Relaxed crystal structures

ScOs2Sb (Fm-3m), relaxed in r2SCAN:
{"group": "Fm-3m", "cell": {"a": 6.377}, "sites": [["Sc", "4a", 0, 0, 0], ["Os", "8c", 0.25, 0.25, 0.25], ["Sb", "4b", 0.5, 0.5, 0.5]]}

Sc3Cu3Sb4 (I-43d), relaxed in r2SCAN:
{"group": "I-43d", "cell": {"a": 9.282}, "sites": [["Sc", "12a", 0.375, 0, 0.25], ["Cu", "12b", 0.875, 0, 0.25], ["Sb", "16c", 0.0791, 0.0791, 0.0791]]}

Sc3Au3Sb4 (I-43d), relaxed in r2SCAN:
{"group": "I-43d", "cell": {"a": 9.634}, "sites": [["Sc", "12a", 0.375, 0, 0.25], ["Au", "12b", 0.875, 0, 0.25], ["Sb", "16c", 0.0915, 0.0915, 0.0915]]}

Sc3Rh4Sb3 (Imm2), relaxed in r2SCAN:
{"group": "Imm2", "cell": {"a": 4.448, "b": 13.33, "c": 6.362}, "sites": [["Sc", "2a", 0, 0, 0], ["Sc", "4d", 0, 0.3287, 0.0174], ["Sb", "2a", 0, 0, 0.5287], ["Sb", "4d", 0, 0.3285, 0.5042], ["Rh", "2b", 0, 0.5, 0.2671], ["Rh", "4d", 0, 0.1566, 0.2616], ["Rh", "2b", 0, 0.5, 0.7696]]}

Sc4Rh3Sb3 (I-43d), relaxed in r2SCAN:
{"group": "I-43d", "cell": {"a": 9.264}, "sites": [["Sb", "12a", 0.375, 0, 0.25], ["Rh", "12b", 0.875, 0, 0.25], ["Sc", "16c", 0.0933, 0.0933, 0.0933]]}

ScSbTe3 (R3m), relaxed in r2SCAN:
{"group": "R3m", "cell": {"a": 4.227, "c": 31.22}, "sites": [["Sc", "3a", 0, 0, 0.6067], ["Sb", "3a", 0, 0, 0.4001], ["Te", "3a", 0, 0, -0.002], ["Te", "3a", 0, 0, 0.787], ["Te", "3a", 0, 0, 0.225]]}

Sc3Au3Sb4 (I-43d), relaxed in HSEsol:
{"group": "I-43d", "cell": {"a": 9.52}, "sites": [["Sc", "12a", 0.375, 0, 0.25], ["Au", "12b", 0.875, 0, 0.25], ["Sb", "16c", 0.0916, 0.0916, 0.0916]]}

Sc2Cu3Sb3 (Imm2), relaxed in r2SCAN:
{"group": "Imm2", "cell": {"a": 4.31, "b": 12.988, "c": 6.11}, "sites": [["Sc", "4d", 0, 0.3348, 0], ["Sb", "2a", 0, 0, 0.4993], ["Sb", "4d", 0, 0.3359, 0.4969], ["Cu", "2b", 0, 0.5, 0.2571], ["Cu", "4d", 0, 0.1623, 0.2405]]}

Sc2Au3Sb3 (Imm2), relaxed in r2SCAN:
{"group": "Imm2", "cell": {"a": 4.532, "b": 13.628, "c": 6.426}, "sites": [["Sc", "4d", 0, 0.3341, 0], ["Sb", "2a", 0, 0, 0.495], ["Sb", "4d", 0, 0.3404, 0.5008], ["Au", "2b", 0, 0.5, 0.2431], ["Au", "4d", 0, 0.1699, 0.252]]}

Sc2Au3Sb3 (Imm2), relaxed in HSEsol:
{"group": "Imm2", "cell": {"a": 4.479, "b": 13.496, "c": 6.351}, "sites": [["Sc", "4d", 0, 0.3344, 0], ["Sb", "2a", 0, 0, 0.4941], ["Sb", "4d", 0, 0.3394, 0.4992], ["Au", "2b", 0, 0.5, 0.2449], ["Au", "4d", 0, 0.1688, 0.2497]]}
